Relaxed structures from a DFT study of Rh on Si's site in Si (Fd-3m)

They can include metastable forms, forms that only their symmetry keeps from distorting, and reference structures, such as a clean host or a free molecule. Many lattices were held, and may come from another functional. Learned potentials proposed many of the starting structures, and made any amorphous part.

A supercell with the defect (1 Rh and 215 Si atoms, charge +1), relaxed in r2SCAN:
216
Lattice="16.3327 0 0 0 0 16.3327 0 -16.3327 0" pbc="T T T"
Si 0.68 -15.653 0.684
Si 6.122 -15.651 0.679
Si 11.568 -15.653 0.681
Si 3.403 -12.93 0.681
Si 8.847 -12.93 0.681
Si 14.29 -12.93 0.682
Si 0.682 -10.21 0.679
Si 6.125 -10.208 0.681
Si 11.569 -10.207 0.681
Si 3.403 -7.486 0.681
Si 8.847 -7.486 0.68
Si 14.292 -7.481 0.676
Si 0.679 -4.765 0.681
Si 6.126 -4.763 0.681
Si 11.569 -4.763 0.678
Si 3.402 -2.042 0.682
Si 8.851 -2.041 0.676
Si 14.291 -2.042 0.683
Si 4.764 -14.291 2.042
Si 10.208 -14.291 2.042
Si 15.653 -14.29 2.042
Si 2.041 -11.569 2.042
Si 7.486 -11.569 2.041
Si 12.93 -11.568 2.042
Si 4.764 -8.847 2.041
Si 10.208 -8.846 2.041
Si 15.649 -8.845 2.04
Si 2.041 -6.125 2.042
Si 7.486 -6.125 2.041
Si 12.93 -6.125 2.039
Si 4.765 -3.402 2.042
Si 10.208 -3.402 2.039
Si 15.652 -3.403 2.041
Si 2.043 -0.68 2.042
Si 7.487 -0.684 2.04
Si 12.93 -0.68 2.041
Si 3.402 -15.653 3.403
Si 8.848 -15.651 3.405
Si 14.291 -15.652 3.4
Si 0.68 -12.93 3.403
Si 6.125 -12.93 3.402
Si 11.569 -12.93 3.403
Si 3.403 -10.208 3.402
Si 8.847 -10.208 3.403
Si 14.292 -10.211 3.405
Si 0.682 -7.484 3.405
Si 6.125 -7.486 3.402
Si 11.569 -7.486 3.402
Si 3.403 -4.764 3.403
Si 8.847 -4.763 3.402
Si 14.29 -4.764 3.401
Si 0.68 -2.042 3.4
Si 6.122 -2.041 3.406
Si 11.569 -2.042 3.401
Si 2.045 -14.288 4.761
Si 7.486 -14.291 4.764
Si 12.933 -14.293 4.764
Si 4.765 -11.568 4.763
Si 10.208 -11.569 4.764
Si 15.655 -11.573 4.768
Si 2.041 -8.847 4.764
Si 7.486 -8.847 4.763
Si 12.93 -8.848 4.762
Si 4.763 -6.124 4.764
Si 10.208 -6.125 4.762
Si 15.647 -6.12 4.768
Si 2.04 -3.4 4.764
Si 7.485 -3.402 4.763
Si 12.926 -3.406 4.759
Si 4.759 -0.678 4.768
Si 10.213 -0.685 4.768
Si 15.653 -0.68 4.759
Si 0.68 -15.653 6.117
Si 6.124 -15.653 6.125
Si 11.574 -15.646 6.13
Si 3.403 -12.93 6.124
Si 8.847 -12.93 6.125
Si 14.287 -12.936 6.131
Si 0.68 -10.208 6.125
Si 6.125 -10.208 6.124
Si 11.569 -10.209 6.124
Si 3.403 -7.486 6.125
Si 8.846 -7.486 6.124
Si 14.29 -7.487 6.125
Si 0.687 -4.759 6.13
Si 6.124 -4.764 6.124
Si 11.568 -4.765 6.124
Si 3.396 -2.046 6.131
Si 8.845 -2.042 6.125
Si 14.29 -2.043 6.114
Si 4.766 -14.288 7.483
Si 10.207 -14.293 7.488
Si 15.669 -14.298 7.493
Si 2.045 -11.566 7.483
Si 7.486 -11.569 7.486
Si 12.933 -11.569 7.488
Si 4.764 -8.847 7.486
Si 10.208 -8.847 7.486
Si 15.652 -8.847 7.485
Si 2.039 -6.126 7.488
Si 7.486 -6.125 7.486
Si 12.926 -6.129 7.482
Si 4.764 -3.4 7.488
Si 10.204 -3.407 7.482
Si 15.63 -3.399 7.491
Si 2.033 -0.665 7.494
Si 7.485 -0.68 7.485
Si 12.934 -0.702 7.491
Si 3.41 -15.652 8.847
Si 8.844 -15.653 8.848
Si 0.681 -12.922 8.847
Si 6.124 -12.93 8.847
Si 11.574 -12.935 8.841
Si 3.402 -10.208 8.847
Si 8.848 -10.21 8.845
Si 14.291 -10.206 8.847
Si 0.68 -7.489 8.848
Si 6.123 -7.484 8.845
Si 11.568 -7.487 8.848
Si 3.398 -4.759 8.841
Si 8.846 -4.765 8.848
Si 14.289 -4.774 8.847
Si 6.127 -2.042 8.847
Si 11.559 -2.044 8.847
Si 14.298 -15.666 8.861
Si 0.666 -2.036 8.862
Si 2.034 -14.299 10.192
Si 7.486 -14.29 10.208
Si 12.934 -14.296 10.23
Si 4.759 -11.573 10.206
Si 10.213 -11.573 10.213
Si 15.653 -11.564 10.207
Si 2.043 -8.847 10.208
Si 7.487 -8.845 10.211
Si 12.93 -8.846 10.208
Si 4.76 -6.12 10.213
Si 10.216 -6.117 10.206
Si 15.652 -6.129 10.208
Si 2.037 -3.399 10.23
Si 7.486 -3.403 10.208
Si 12.942 -3.391 10.189
Si 4.769 -0.68 10.207
Si 10.203 -0.68 10.208
Rh 15.666 -0.667 10.194
Si 14.322 -2.01 11.538
Si 0.666 -15.667 11.563
Si 6.127 -15.652 11.569
Si 11.559 -15.652 11.571
Si 3.397 -12.936 11.573
Si 8.845 -12.93 11.57
Si 14.29 -12.919 11.57
Si 0.68 -10.206 11.569
Si 6.122 -10.211 11.568
Si 11.568 -10.206 11.57
Si 3.402 -7.487 11.57
Si 8.851 -7.481 11.568
Si 14.291 -7.488 11.569
Si 0.681 -4.774 11.572
Si 6.126 -4.764 11.57
Si 11.579 -4.754 11.572
Si 3.414 -2.043 11.57
Si 8.845 -2.042 11.569
Si 4.764 -14.293 12.927
Si 10.204 -14.288 12.934
Si 15.63 -14.296 12.926
Si 2.04 -11.569 12.927
Si 7.485 -11.568 12.93
Si 12.926 -11.564 12.934
Si 4.765 -8.848 12.93
Si 10.208 -8.844 12.929
Si 15.652 -8.846 12.931
Si 2.045 -6.129 12.935
Si 7.488 -6.125 12.929
Si 12.933 -6.122 12.927
Si 4.768 -3.406 12.934
Si 10.211 -3.4 12.927
Si 15.671 -3.391 12.918
Si 2.036 -0.702 12.926
Si 7.486 -0.68 12.93
Si 12.942 -0.661 12.918
Si 8.846 -15.653 14.292
Si 14.289 -15.652 14.302
Si 3.398 -15.646 14.287
Si 0.687 -12.935 14.286
Si 6.124 -12.93 14.291
Si 11.568 -12.93 14.292
Si 3.403 -10.209 14.291
Si 8.847 -10.207 14.291
Si 14.29 -10.206 14.292
Si 0.679 -7.487 14.292
Si 6.126 -7.486 14.291
Si 11.569 -7.484 14.291
Si 3.403 -4.765 14.292
Si 8.849 -4.763 14.291
Si 14.288 -4.754 14.281
Si 0.681 -2.044 14.302
Si 6.126 -2.042 14.292
Si 11.579 -2.045 14.281
Si 15.647 -11.573 15.648
Si 15.654 -6.117 15.644
Si 12.933 -3.4 15.65
Si 4.76 -0.685 15.648
Si 10.215 -0.678 15.644
Si 2.039 -14.293 15.653
Si 7.486 -14.291 15.652
Si 12.926 -14.288 15.657
Si 4.763 -11.569 15.652
Si 10.208 -11.567 15.653
Si 2.041 -8.847 15.652
Si 7.486 -8.846 15.652
Si 12.931 -8.844 15.652
Si 4.766 -6.125 15.653
Si 10.209 -6.124 15.651
Si 2.045 -3.407 15.657
Si 7.489 -3.402 15.652
Si 15.652 -0.68 15.657
